Relaxed structures from a DFT study of N on O's site in amorphous In-Zn oxide (In:Zn = 1:2)

They can include metastable forms and reference structures, such as a clean host or a free molecule. Learned potentials proposed many of the starting structures, and made any amorphous part.

A periodic cell (In24NO83Zn48, charge +1), relaxed in r2SCAN:
156
Lattice="12.5277 0 0 0 12.5277 0 0 0 12.5277" pbc="T T T"
In 5.291 1.057 0.151
Zn 10.283 2.548 0.17
O 10.774 11.832 0.247
O 1.919 6.692 0.341
O 5.551 3.289 0.486
O 9.106 6.65 0.539
Zn 4.604 7.818 0.471
O 6.551 8.536 0.469
O 1.398 12.393 0.591
O 7.313 1.124 0.786
O 11.491 9.107 0.926
O 8.982 3.849 0.961
O 7.923 10.899 1.085
In 2.887 2.799 1.185
Zn 12.211 0.283 1.313
Zn 5.119 5.143 1.363
In 0.96 9.531 1.718
O 11.148 1.834 1.79
In 7.191 3.128 1.832
O 3.034 10.368 1.857
Zn 10.434 10.6 1.883
O 4.028 1.093 1.96
O 0.037 5.204 1.953
Zn 12.403 3.305 2.124
Zn 7.636 9.16 2.099
Zn 8.773 5.625 2.176
Zn 2.503 12.311 2.192
O 3.527 4.495 2.274
O 4.207 7.291 2.296
O 1.374 2.113 2.429
O 6.803 5.32 2.36
In 2.156 6.207 2.374
In 7.844 0.042 2.501
O 12.323 11.094 2.562
O 9.383 9.408 3.034
O 1.75 8.23 3.135
Zn 3.681 8.978 3.147
O 8.398 2.083 3.28
O 6.062 12.148 3.323
O 9.705 12.178 3.317
Zn 5.778 6.732 3.388
O 6.689 8.387 3.562
O 5.875 2.938 3.728
O 9.857 5.896 3.703
Zn 10.218 7.905 3.837
In 4.742 1.171 3.933
In 10.411 1.661 3.909
Zn 4.262 4.11 4.053
In 11.997 5.445 4.055
O 1.986 12.4 4.15
O 11.966 3.207 4.206
O 1.621 5.44 4.263
In 1.197 1.876 4.51
Zn 9.258 10.741 4.552
In 12.475 11.28 4.582
O 11.873 7.485 4.674
Zn 5.847 10.898 4.726
O 3.305 2.58 4.924
O 4.368 9.595 4.862
O 4.624 5.846 4.953
Zn 1.036 8.268 4.99
In 7.623 2.894 5.06
O 11.827 0.621 5.197
Zn 7.458 8.685 5.257
In 2.983 11.075 5.538
O 7.585 4.92 5.568
O 9.188 7.947 5.589
O 1.193 10.069 5.631
O 7.589 10.69 5.608
O 4.59 12.404 5.571
O 9.644 2.595 5.797
Zn 2.679 5.859 5.774
O 10.76 10.559 5.769
In 9.357 5.897 5.953
O 11.296 5.187 6.139
Zn 11.54 3.256 6.374
In 6.052 5.976 6.452
O 6.882 1.744 6.585
O 0.964 2.354 6.591
O 1.578 7.246 6.621
O 6.421 8.009 6.777
Zn 10.184 9.012 6.838
Zn 4.684 8.859 6.854
Zn 11.058 12.181 6.872
In 2.938 2.823 7.005
Zn 5.37 0.6 7.145
Zn 12.319 6.58 7.06
O 2.942 4.851 7.441
O 3.506 10.221 7.413
In 7.899 11.397 7.621
Zn 9.285 2.025 7.682
O 9.498 0.112 7.854
Zn 6.385 3.044 7.976
O 8.801 6.462 8.036
O 0.124 11.705 8.04
O 4.601 2.219 8.059
O 11.433 8.168 8.057
O 6.093 4.968 8.216
O 8.819 9.627 8.199
O 2.534 0.524 8.269
O 11.236 2.506 8.269
O 4.234 7.484 8.317
Zn 2.274 7.745 8.322
O 6.024 11.74 8.302
Zn 7.661 8.044 8.4
In 0.495 1.343 8.479
O 12.206 5.435 8.747
In 2.102 10.948 8.662
Zn 4.255 5.524 8.817
Zn 12.035 9.881 8.78
O 8.085 2.946 8.951
Zn 1.494 4.904 8.964
Zn 8.08 4.979 9.137
O 1.321 9.142 9.343
O 1.76 2.983 9.367
In 10.743 6.839 9.587
N 3.092 0.068 9.681
Zn 11.205 3.859 9.654
Zn 5.111 12.185 9.897
In 3.798 2.307 10.027
O 2.309 6.413 9.953
Zn 4.78 8.213 9.995
O 6.668 8.494 10.113
Zn 9.287 9.963 10.102
O 9.82 5.061 10.171
O 11.094 10.748 10.241
O 4.22 4.297 10.315
Zn 7.802 1.711 10.435
O 0.209 0.996 10.589
O 5.9 1.409 10.606
Zn 10.987 0.16 10.744
O 9.481 8.147 10.813
O 8.036 11.3 10.768
O 7.383 5.351 10.999
Zn 0.768 2.823 11.181
In 1.496 7.955 11.223
O 9.497 1.346 11.292
Zn 1.934 0.283 11.373
Zn 5.785 4.461 11.414
O 12.065 6.946 11.365
O 3.751 8.754 11.491
Zn 3.031 5.416 11.627
In 7.634 7.318 11.626
O 11.62 3.687 11.679
O 4.908 11.504 11.836
Zn 9.168 4.909 11.931
In 6.645 10.316 11.91
Zn 11.899 10.352 11.947
O 3.334 1.666 11.956
O 1.28 9.836 12.147
O 4.833 6.065 12.223
O 1.793 3.997 12.317
Zn 8.836 12.258 12.325
Zn 3.272 10.435 12.428
Zn 0.18 5.367 12.498
Zn 10.636 7.698 12.524

A periodic cell (In24NO83Zn48, charge +1), relaxed in HSE06:
156
Lattice="12.5277 0 0 0 12.5277 0 0 0 12.5277" pbc="T T T"
Zn 0.225 5.381 0.027
Zn 10.642 7.731 0.049
In 5.287 1.085 0.148
Zn 10.278 2.553 0.161
O 10.776 11.839 0.259
O 1.956 6.667 0.371
O 6.604 8.523 0.443
O 5.587 3.288 0.469
O 9.131 6.637 0.493
Zn 4.671 7.783 0.498
O 1.387 12.4 0.6
O 7.302 1.107 0.791
O 8.968 3.86 0.881
O 11.51 9.135 0.951
O 7.923 10.901 1.135
In 2.876 2.8 1.205
Zn 12.203 0.29 1.324
Zn 5.133 5.111 1.368
In 0.969 9.57 1.739
O 11.152 1.858 1.79
In 7.214 3.13 1.806
O 3.032 10.384 1.878
Zn 10.441 10.62 1.899
O 4.026 1.1 1.957
O 0.063 5.201 1.996
Zn 8.788 5.607 2.128
Zn 7.664 9.141 2.117
Zn 12.418 3.304 2.161
Zn 2.495 12.331 2.198
O 3.543 4.479 2.293
O 6.821 5.305 2.342
O 4.23 7.279 2.327
In 2.202 6.211 2.396
In 7.834 0.058 2.512
O 1.384 2.111 2.456
O 12.327 11.109 2.586
O 9.416 9.406 3.046
O 1.737 8.234 3.117
Zn 3.681 8.974 3.142
O 8.415 2.094 3.249
O 6.069 12.169 3.339
O 9.689 12.193 3.323
Zn 5.798 6.693 3.445
O 9.918 5.918 3.634
O 6.705 8.363 3.555
O 5.885 2.905 3.692
In 4.738 1.176 3.921
In 10.412 1.659 3.905
Zn 10.264 7.914 3.858
Zn 4.329 4.126 4.077
In 12.041 5.451 4.076
O 11.984 3.204 4.231
O 1.973 12.411 4.161
O 1.653 5.503 4.287
In 1.211 1.869 4.527
Zn 9.268 10.745 4.554
In 12.469 11.294 4.597
Zn 5.833 10.908 4.727
O 11.885 7.462 4.776
O 4.345 9.617 4.847
O 3.319 2.592 4.918
In 7.607 2.854 5.032
O 4.715 5.821 5.043
Zn 1.069 8.256 4.99
O 11.816 0.623 5.198
Zn 7.451 8.688 5.256
O 7.588 4.891 5.36
In 2.971 11.081 5.523
O 9.186 7.929 5.573
O 1.193 10.073 5.594
O 7.587 10.695 5.596
O 4.563 12.414 5.551
O 9.626 2.563 5.772
Zn 2.76 5.895 5.793
In 9.338 5.856 5.815
O 10.761 10.553 5.779
O 11.256 5.17 6.133
Zn 11.526 3.233 6.349
In 6.272 5.982 6.515
O 6.855 1.727 6.553
O 1.003 2.316 6.603
O 1.597 7.25 6.639
O 6.34 8.066 6.73
Zn 10.16 8.997 6.834
Zn 4.604 8.84 6.851
Zn 11.055 12.175 6.883
In 2.962 2.833 6.978
Zn 12.29 6.611 7.001
Zn 5.349 0.569 7.136
O 3.48 10.259 7.399
O 2.89 4.831 7.45
In 7.885 11.381 7.599
Zn 9.277 2.005 7.662
O 8.303 6.331 7.711
O 9.473 0.092 7.84
Zn 6.36 2.975 7.975
O 4.557 2.167 8.073
O 11.399 8.17 8.084
O 0.124 11.712 8.052
O 11.241 2.508 8.243
O 5.98 4.854 8.167
O 8.791 9.613 8.192
O 2.516 0.512 8.348
Zn 7.585 8.066 8.346
O 6.043 11.757 8.321
O 4.205 7.492 8.364
Zn 2.243 7.722 8.367
In 0.504 1.357 8.495
O 12.231 5.48 8.729
In 2.097 10.942 8.674
Zn 4.236 5.506 8.779
Zn 12.04 9.893 8.795
O 8.084 2.93 8.937
Zn 1.499 4.899 8.959
Zn 8.021 4.972 9.091
O 1.73 2.985 9.407
O 1.317 9.151 9.379
Zn 11.161 3.918 9.57
N 3.067 0.049 9.709
In 10.953 6.896 9.714
Zn 5.097 12.201 9.908
In 3.765 2.315 10.033
O 9.8 5.202 10.024
O 2.274 6.415 9.994
Zn 4.798 8.199 10.028
O 6.685 8.447 10.095
Zn 9.28 9.953 10.092
O 4.196 4.296 10.317
O 11.091 10.742 10.258
Zn 7.795 1.71 10.429
O 0.184 1.014 10.598
O 5.889 1.417 10.612
Zn 10.977 0.154 10.747
O 9.543 8.148 10.809
O 8.038 11.258 10.818
O 7.392 5.356 10.967
Zn 0.698 2.858 11.181
O 9.485 1.334 11.294
In 1.579 7.969 11.283
Zn 1.918 0.317 11.386
Zn 5.783 4.475 11.395
O 12.13 6.984 11.464
O 3.78 8.746 11.539
O 11.541 3.754 11.617
Zn 3.027 5.388 11.634
In 7.685 7.322 11.58
Zn 9.212 4.927 11.838
O 4.925 11.51 11.864
O 3.336 1.694 11.969
In 6.65 10.345 11.99
Zn 11.917 10.365 11.962
O 4.83 6.04 12.236
O 1.3 9.836 12.177
O 1.753 3.976 12.349
Zn 8.838 12.257 12.341
Zn 3.301 10.434 12.462

A periodic cell (In24NO83Zn48, net moment 1 μB), relaxed in r2SCAN:
156
Lattice="12.5277 0 0 0 12.5277 0 0 0 12.5277" pbc="T T T"
In 5.297 1.041 0.221
Zn 10.286 2.51 0.167
O 1.942 6.693 0.332
O 10.777 11.801 0.267
O 5.584 3.269 0.517
O 9.14 6.622 0.542
Zn 4.592 7.78 0.473
O 6.574 8.482 0.505
O 1.341 12.392 0.694
O 7.344 1.113 0.807
O 11.492 9.082 0.938
O 9.004 3.828 0.982
O 7.962 10.873 1.114
In 2.853 2.807 1.223
Zn 12.151 0.26 1.389
Zn 5.138 5.114 1.382
In 0.966 9.528 1.727
O 11.105 1.821 1.813
In 7.212 3.122 1.858
O 0.017 5.223 1.93
O 3.038 10.374 1.861
Zn 10.42 10.554 1.886
O 4.005 1.1 2.003
Zn 12.341 3.324 2.113
Zn 7.616 9.14 2.138
Zn 8.78 5.622 2.182
O 3.528 4.505 2.284
O 4.21 7.319 2.314
Zn 2.501 12.293 2.252
O 6.814 5.326 2.379
In 2.159 6.224 2.376
In 7.86 0.034 2.52
O 1.332 2.173 2.459
O 12.288 11.055 2.6
O 1.769 8.235 3.135
O 9.352 9.408 3.062
Zn 3.673 9.009 3.2
O 8.37 2.088 3.336
O 6.056 12.15 3.295
Zn 5.76 6.723 3.416
O 9.706 12.194 3.361
O 6.645 8.402 3.604
O 5.859 2.96 3.745
O 9.826 5.896 3.731
Zn 10.206 7.906 3.839
In 4.749 1.179 3.959
In 10.381 1.694 3.955
In 11.985 5.465 4.048
Zn 4.225 4.115 4.086
O 11.884 3.252 4.161
O 1.947 12.458 4.173
O 1.612 5.419 4.254
In 1.151 1.944 4.534
O 11.899 7.518 4.554
Zn 9.259 10.747 4.578
In 12.473 11.317 4.611
Zn 5.82 10.898 4.704
O 3.301 2.562 4.932
O 4.294 9.689 4.913
O 4.602 5.858 4.966
Zn 1.037 8.298 4.981
In 7.582 2.956 5.094
O 11.795 0.648 5.245
Zn 7.487 8.68 5.268
O 7.515 4.979 5.617
O 9.216 7.956 5.616
O 1.203 10.096 5.624
O 7.569 10.687 5.607
O 4.669 12.394 5.585
In 2.91 11.279 5.73
O 9.608 2.682 5.837
Zn 2.627 5.774 5.812
O 10.755 10.556 5.791
In 9.321 5.902 5.973
O 11.284 5.265 6.151
Zn 11.494 3.34 6.423
O 0.847 2.618 6.536
In 5.952 6.004 6.531
O 6.856 1.805 6.624
O 1.577 7.245 6.595
O 6.446 8.029 6.793
Zn 4.737 8.927 6.768
Zn 10.226 9.004 6.869
Zn 11.008 12.169 6.907
In 2.902 2.647 7.025
Zn 12.372 6.557 7.132
Zn 5.403 0.586 7.184
O 2.334 0.436 7.405
O 2.967 4.735 7.426
O 3.356 10.037 7.479
In 7.869 11.342 7.632
Zn 9.231 2.031 7.691
O 9.417 0.115 7.831
Zn 6.318 3.068 8.038
Zn 2.385 8.193 8.039
O 4.59 2.123 8.133
O 8.819 6.448 8.074
O 11.466 8.15 8.091
O 0.022 11.703 8.105
O 4.237 7.462 8.246
O 8.833 9.604 8.216
In 0.497 1.328 8.337
O 11.197 2.458 8.293
O 6.056 4.988 8.287
O 5.988 11.669 8.327
Zn 7.672 8.022 8.426
In 2.119 11.186 8.68
O 12.231 5.369 8.768
Zn 12.09 9.868 8.83
Zn 1.536 4.865 8.928
Zn 4.151 5.52 8.873
O 8.045 2.94 8.99
Zn 8.072 4.965 9.162
O 1.801 2.864 9.306
O 1.383 9.244 9.349
In 10.754 6.801 9.592
Zn 11.208 3.803 9.675
Zn 4.774 8.177 9.935
O 2.392 6.31 9.982
Zn 5.202 12.109 9.998
In 3.793 2.206 10.073
O 6.667 8.444 10.13
Zn 9.301 9.931 10.12
N 3.198 12.329 10.067
O 9.832 5.027 10.182
O 4.235 4.201 10.332
O 11.092 10.712 10.279
O 0.277 0.94 10.535
Zn 7.811 1.694 10.466
Zn 11.045 0.14 10.731
O 5.92 1.352 10.667
O 9.485 8.108 10.821
O 8.033 11.257 10.783
O 7.4 5.305 11.037
Zn 0.783 2.765 11.146
In 1.57 7.931 11.139
O 9.522 1.304 11.283
O 12.102 6.937 11.338
Zn 5.787 4.418 11.415
Zn 1.932 0.227 11.503
O 3.794 8.729 11.471
Zn 3.045 5.363 11.642
In 7.643 7.275 11.643
O 11.632 3.626 11.675
Zn 9.196 4.879 11.947
O 3.337 1.675 12.028
In 6.684 10.262 11.964
Zn 11.926 10.327 11.967
O 4.982 11.465 11.97
O 4.847 6.024 12.239
O 1.303 9.793 12.157
O 1.772 3.966 12.297
Zn 8.859 12.229 12.325
Zn 3.299 10.396 12.427
Zn 0.223 5.366 12.48
Zn 10.673 7.668 12.512

A periodic cell (In24NO83Zn48, net moment 1 μB), relaxed in HSE06:
156
Lattice="12.5277 0 0 0 12.5277 0 0 0 12.5277" pbc="T T T"
In 5.296 1.061 0.224
Zn 10.296 2.525 0.163
O 1.933 6.684 0.337
O 10.782 11.807 0.274
O 5.616 3.271 0.501
O 9.13 6.641 0.531
Zn 4.623 7.772 0.481
O 6.603 8.495 0.489
O 1.342 12.416 0.706
O 7.336 1.103 0.821
O 11.49 9.087 0.943
O 8.994 3.834 0.951
In 2.837 2.798 1.223
O 7.982 10.884 1.175
Zn 12.146 0.26 1.397
Zn 5.135 5.079 1.391
In 0.958 9.543 1.728
O 11.107 1.831 1.817
In 7.224 3.122 1.847
O 0.019 5.22 1.944
O 3.02 10.378 1.869
Zn 10.42 10.556 1.893
O 4.007 1.117 1.998
Zn 12.349 3.32 2.141
Zn 8.783 5.621 2.169
Zn 7.65 9.119 2.155
O 3.518 4.489 2.28
O 4.199 7.322 2.321
Zn 2.501 12.303 2.258
O 6.816 5.312 2.376
In 2.163 6.223 2.372
In 7.854 0.056 2.541
O 1.346 2.184 2.484
O 12.286 11.053 2.612
O 1.738 8.229 3.114
O 9.38 9.4 3.08
Zn 3.645 9.009 3.197
O 8.383 2.108 3.322
O 6.058 12.175 3.308
Zn 5.753 6.718 3.404
O 9.687 12.212 3.382
O 6.658 8.38 3.596
O 5.866 2.947 3.728
O 9.851 5.903 3.708
Zn 10.23 7.899 3.865
In 4.748 1.189 3.957
In 10.385 1.692 3.955
Zn 4.229 4.1 4.079
In 11.996 5.46 4.055
O 11.89 3.242 4.175
O 1.616 5.444 4.247
O 1.944 12.464 4.18
In 1.159 1.933 4.546
O 11.896 7.488 4.645
Zn 9.267 10.746 4.583
In 12.47 11.324 4.613
Zn 5.807 10.912 4.702
O 3.308 2.558 4.947
O 4.29 9.69 4.904
O 4.615 5.835 4.97
Zn 1.045 8.291 4.979
In 7.587 2.94 5.078
O 11.795 0.643 5.237
Zn 7.476 8.674 5.268
O 7.551 4.96 5.57
O 9.204 7.946 5.616
O 1.21 10.103 5.582
O 7.56 10.678 5.599
O 4.648 12.4 5.574
In 2.907 11.276 5.722
O 9.6 2.645 5.826
Zn 2.632 5.775 5.816
O 10.76 10.55 5.793
In 9.332 5.898 5.951
O 11.272 5.237 6.143
Zn 11.497 3.315 6.409
O 0.859 2.602 6.537
In 6.007 5.973 6.485
O 6.796 1.826 6.582
O 1.581 7.24 6.603
O 6.416 7.998 6.763
Zn 4.694 8.888 6.752
Zn 10.207 8.998 6.872
Zn 11.005 12.161 6.91
In 2.903 2.635 7.031
Zn 12.344 6.574 7.095
Zn 5.38 0.582 7.18
O 2.329 0.434 7.411
O 2.955 4.718 7.425
O 3.335 10.042 7.458
In 7.855 11.33 7.61
Zn 9.247 2.019 7.689
O 9.391 0.101 7.804
Zn 6.307 3.056 8.023
O 8.784 6.419 8.02
Zn 2.364 8.174 8.071
O 11.447 8.151 8.101
O 0.018 11.707 8.111
O 4.567 2.109 8.164
O 6.041 4.973 8.234
O 8.806 9.605 8.208
In 0.516 1.324 8.34
O 11.213 2.441 8.291
O 4.22 7.487 8.271
O 6.012 11.708 8.344
Zn 7.66 7.998 8.391
In 2.106 11.178 8.656
O 12.233 5.381 8.753
Zn 4.16 5.537 8.832
Zn 1.538 4.879 8.917
Zn 12.088 9.866 8.853
O 8.04 2.932 8.97
Zn 8.076 4.963 9.145
O 1.814 2.862 9.317
O 1.374 9.244 9.365
In 10.792 6.8 9.608
Zn 11.209 3.817 9.654
O 2.372 6.325 9.99
Zn 4.789 8.202 9.951
Zn 5.196 12.136 10.015
In 3.809 2.274 10.094
O 6.681 8.398 10.09
Zn 9.278 9.929 10.111
N 3.183 12.208 10.111
O 9.837 5.046 10.164
O 4.254 4.249 10.32
O 11.075 10.714 10.287
O 0.288 0.937 10.527
Zn 7.813 1.7 10.455
Zn 11.052 0.144 10.725
O 5.915 1.369 10.68
O 9.51 8.107 10.806
O 8.028 11.232 10.843
O 7.403 5.346 11.011
Zn 0.785 2.769 11.14
In 1.573 7.933 11.158
O 9.521 1.305 11.282
O 12.11 6.94 11.349
Zn 5.798 4.46 11.421
Zn 1.929 0.232 11.511
O 3.8 8.73 11.494
Zn 3.044 5.378 11.637
In 7.667 7.312 11.61
O 11.639 3.629 11.656
Zn 9.178 4.912 11.93
O 3.344 1.686 12.008
Zn 11.917 10.328 11.972
O 4.993 11.484 12.017
In 6.69 10.323 12.074
O 1.296 9.787 12.17
O 1.786 3.957 12.301
O 4.838 6.014 12.269
Zn 8.874 12.242 12.341
Zn 3.304 10.392 12.442
Zn 0.238 5.36 12.493
Zn 10.677 7.673 12.512

A periodic cell (In24NO83Zn48, charge -1), relaxed in r2SCAN:
156
Lattice="12.5277 0 0 0 12.5277 0 0 0 12.5277" pbc="T T T"
In 5.305 1.035 0.222
Zn 10.29 2.506 0.16
O 1.959 6.68 0.308
O 10.777 11.806 0.254
Zn 4.588 7.763 0.444
O 5.62 3.263 0.521
O 9.149 6.613 0.533
O 6.598 8.455 0.511
O 1.309 12.396 0.737
O 7.375 1.098 0.812
O 11.486 9.084 0.919
O 9.02 3.829 0.994
O 8.037 10.85 1.15
In 2.85 2.807 1.24
Zn 12.121 0.255 1.409
Zn 5.159 5.104 1.351
In 0.976 9.568 1.706
O 11.089 1.826 1.82
O 3.049 10.378 1.821
In 7.229 3.118 1.863
O 0.005 5.238 1.92
Zn 10.39 10.53 1.859
O 4.016 1.103 2.028
Zn 12.327 3.335 2.109
Zn 8.785 5.626 2.179
Zn 7.63 9.11 2.154
Zn 2.526 12.29 2.244
O 3.542 4.52 2.268
O 4.216 7.331 2.296
O 6.819 5.329 2.374
In 2.164 6.237 2.356
In 7.872 0.028 2.532
O 1.324 2.211 2.476
O 12.248 11.038 2.603
O 1.768 8.248 3.103
O 9.357 9.402 3.088
Zn 3.675 9.03 3.172
O 6.068 12.149 3.302
O 8.363 2.095 3.355
Zn 5.75 6.715 3.411
O 9.708 12.209 3.393
O 6.651 8.384 3.615
O 9.818 5.901 3.736
O 5.861 2.973 3.754
Zn 10.214 7.907 3.859
In 4.763 1.185 3.971
In 10.373 1.71 3.969
In 11.986 5.468 4.043
Zn 4.218 4.123 4.076
O 1.928 12.461 4.143
O 11.866 3.268 4.152
O 1.615 5.438 4.237
In 1.139 1.943 4.542
O 11.909 7.517 4.558
Zn 9.261 10.752 4.594
In 12.464 11.323 4.605
Zn 5.817 10.904 4.716
O 3.298 2.57 4.909
O 4.283 9.704 4.897
O 4.596 5.866 4.962
Zn 1.052 8.305 4.951
In 7.567 2.971 5.111
O 11.793 0.658 5.246
Zn 7.493 8.68 5.275
O 7.486 4.998 5.634
O 9.222 7.957 5.634
O 1.209 10.098 5.594
O 7.568 10.684 5.62
O 4.69 12.398 5.594
In 2.887 11.33 5.731
O 9.599 2.713 5.845
Zn 2.621 5.777 5.808
O 10.759 10.558 5.8
In 9.306 5.898 5.976
O 11.277 5.283 6.147
Zn 11.484 3.362 6.439
O 0.828 2.671 6.522
O 6.871 1.805 6.645
In 5.913 6.021 6.556
O 1.581 7.261 6.579
O 6.441 8.043 6.795
Zn 4.733 8.956 6.751
Zn 10.236 9.011 6.884
Zn 11.015 12.171 6.919
In 2.894 2.636 6.999
Zn 12.375 6.577 7.12
O 2.292 0.458 7.237
Zn 5.409 0.577 7.214
O 2.968 4.729 7.408
O 3.358 10.076 7.468
Zn 9.21 2.03 7.689
In 7.858 11.337 7.654
O 9.408 0.114 7.817
Zn 2.387 8.266 7.988
O 4.579 2.122 8.107
Zn 6.292 3.067 8.067
O 8.821 6.441 8.077
O 11.486 8.165 8.099
O 0.039 11.72 8.091
O 4.223 7.458 8.213
O 8.834 9.599 8.22
In 0.497 1.334 8.325
O 11.183 2.455 8.29
O 6.041 4.998 8.307
Zn 7.674 8.014 8.424
O 5.988 11.668 8.371
In 2.186 11.296 8.7
O 12.224 5.372 8.751
Zn 12.152 9.888 8.825
Zn 1.524 4.848 8.91
Zn 4.124 5.487 8.892
O 8.035 2.945 8.995
Zn 8.072 4.961 9.168
O 1.759 2.867 9.283
O 1.428 9.273 9.345
In 10.765 6.798 9.584
Zn 11.211 3.795 9.678
Zn 4.774 8.164 9.903
In 3.718 2.073 10.046
O 2.406 6.271 9.979
O 6.669 8.401 10.116
Zn 9.329 9.916 10.118
Zn 5.141 12.05 10.059
N 3.2 12.362 10.122
O 9.835 5.028 10.182
O 4.206 4.102 10.317
O 11.109 10.71 10.263
O 0.285 0.923 10.541
Zn 7.799 1.681 10.463
Zn 11.06 0.141 10.735
O 5.932 1.321 10.675
O 9.487 8.09 10.814
O 8.075 11.233 10.803
O 7.393 5.267 11.049
In 1.6 7.929 11.115
Zn 0.785 2.721 11.163
O 9.526 1.315 11.266
O 12.118 6.936 11.324
Zn 5.765 4.361 11.372
O 3.803 8.722 11.448
Zn 1.983 0.149 11.565
Zn 3.045 5.309 11.627
In 7.639 7.247 11.632
O 11.63 3.619 11.669
Zn 9.201 4.865 11.947
In 6.742 10.256 12.011
Zn 11.935 10.328 11.952
O 3.352 1.692 12.079
O 1.306 9.788 12.141
O 5.072 11.443 12.087
O 4.847 6 12.205
O 1.748 3.952 12.304
Zn 8.864 12.257 12.328
Zn 3.327 10.436 12.354
Zn 0.231 5.364 12.466
Zn 10.683 7.66 12.497

A periodic cell (In24NO83Zn48, charge -1), relaxed in HSE06:
156
Lattice="12.5277 0 0 0 12.5277 0 0 0 12.5277" pbc="T T T"
In 5.303 1.06 0.218
Zn 10.299 2.518 0.156
O 1.953 6.672 0.318
O 10.777 11.802 0.268
Zn 4.609 7.74 0.447
O 5.659 3.261 0.507
O 9.137 6.631 0.525
O 6.618 8.463 0.491
O 1.316 12.403 0.736
O 7.364 1.083 0.829
O 11.489 9.084 0.927
O 9.013 3.833 0.967
In 2.835 2.799 1.246
O 8.031 10.857 1.209
Zn 12.124 0.252 1.409
Zn 5.16 5.064 1.352
In 0.974 9.574 1.707
O 11.096 1.83 1.818
O 3.036 10.379 1.83
In 7.245 3.114 1.853
O 0.003 5.234 1.936
Zn 10.402 10.529 1.872
O 4.019 1.113 2.027
Zn 12.336 3.331 2.13
Zn 8.785 5.624 2.168
Zn 7.658 9.09 2.169
Zn 2.526 12.297 2.247
O 3.537 4.504 2.266
O 4.209 7.333 2.303
O 6.82 5.311 2.373
In 2.173 6.236 2.354
O 1.331 2.209 2.493
In 7.864 0.045 2.554
O 12.257 11.034 2.614
O 1.746 8.243 3.087
O 9.384 9.396 3.101
Zn 3.656 9.03 3.176
O 8.376 2.112 3.342
O 6.072 12.171 3.322
Zn 5.746 6.707 3.398
O 9.689 12.224 3.411
O 6.672 8.355 3.609
O 5.869 2.955 3.747
O 9.838 5.907 3.717
Zn 10.232 7.899 3.882
In 4.758 1.191 3.968
In 10.379 1.707 3.964
In 11.995 5.464 4.049
Zn 4.229 4.11 4.07
O 11.872 3.26 4.161
O 1.619 5.465 4.231
O 1.93 12.466 4.152
In 1.145 1.93 4.547
O 11.907 7.491 4.633
Zn 9.273 10.75 4.598
In 12.469 11.328 4.607
Zn 5.806 10.919 4.723
O 3.3 2.568 4.916
Zn 1.057 8.299 4.948
O 4.283 9.703 4.898
O 4.61 5.844 4.968
In 7.575 2.956 5.097
O 11.795 0.651 5.233
Zn 7.484 8.674 5.278
O 7.521 4.978 5.597
O 9.215 7.95 5.637
O 1.221 10.105 5.556
O 7.564 10.675 5.612
O 4.671 12.408 5.586
In 2.883 11.334 5.736
O 9.597 2.676 5.829
Zn 2.627 5.788 5.811
O 10.769 10.555 5.806
In 9.318 5.897 5.959
O 11.268 5.26 6.139
Zn 11.486 3.339 6.422
O 0.836 2.647 6.519
In 5.966 5.993 6.516
O 6.848 1.824 6.622
O 1.583 7.264 6.587
Zn 4.694 8.92 6.743
O 6.414 8.013 6.77
Zn 10.22 9.007 6.891
Zn 11.019 12.166 6.923
In 2.893 2.632 6.994
Zn 12.351 6.594 7.088
O 2.29 0.457 7.247
Zn 5.4 0.585 7.205
O 2.944 4.717 7.404
O 3.341 10.091 7.462
In 7.851 11.328 7.63
Zn 9.214 2.019 7.678
O 9.391 0.1 7.795
O 8.787 6.415 8.027
Zn 2.368 8.269 8.01
O 4.562 2.121 8.11
Zn 6.283 3.063 8.059
O 11.474 8.173 8.112
O 0.044 11.735 8.105
O 4.197 7.481 8.232
O 8.81 9.601 8.216
In 0.508 1.338 8.334
O 11.192 2.447 8.285
O 6.019 4.99 8.263
Zn 7.665 7.993 8.391
O 6.013 11.699 8.372
O 12.222 5.391 8.738
In 2.202 11.308 8.703
Zn 12.163 9.898 8.848
Zn 1.52 4.859 8.9
Zn 4.122 5.489 8.861
O 8.034 2.943 8.98
Zn 8.077 4.963 9.156
O 1.749 2.869 9.293
O 1.432 9.288 9.369
In 10.805 6.805 9.603
Zn 11.201 3.814 9.655
Zn 4.784 8.176 9.915
In 3.708 2.082 10.045
O 2.393 6.275 9.991
O 6.676 8.348 10.077
Zn 9.309 9.913 10.114
Zn 5.148 12.074 10.062
N 3.201 12.376 10.123
O 9.838 5.057 10.169
O 4.21 4.105 10.298
O 11.096 10.71 10.272
O 0.278 0.931 10.542
Zn 7.805 1.689 10.453
Zn 11.058 0.141 10.727
O 5.939 1.327 10.686
O 9.507 8.088 10.803
O 8.066 11.199 10.867
O 7.388 5.298 11.028
In 1.612 7.926 11.134
Zn 0.773 2.738 11.156
O 9.523 1.308 11.272
O 12.128 6.944 11.336
Zn 5.764 4.38 11.361
O 3.808 8.717 11.467
Zn 1.973 0.18 11.557
Zn 3.04 5.298 11.617
In 7.658 7.276 11.6
O 11.624 3.63 11.65
Zn 9.181 4.894 11.933
Zn 11.93 10.326 11.959
O 3.361 1.717 12.079
In 6.734 10.309 12.113
O 5.063 11.463 12.106
O 4.831 5.977 12.223
O 1.302 9.775 12.154
O 1.746 3.945 12.318
Zn 8.874 12.261 12.346
Zn 3.329 10.424 12.37
Zn 0.245 5.366 12.484
Zn 10.684 7.665 12.499
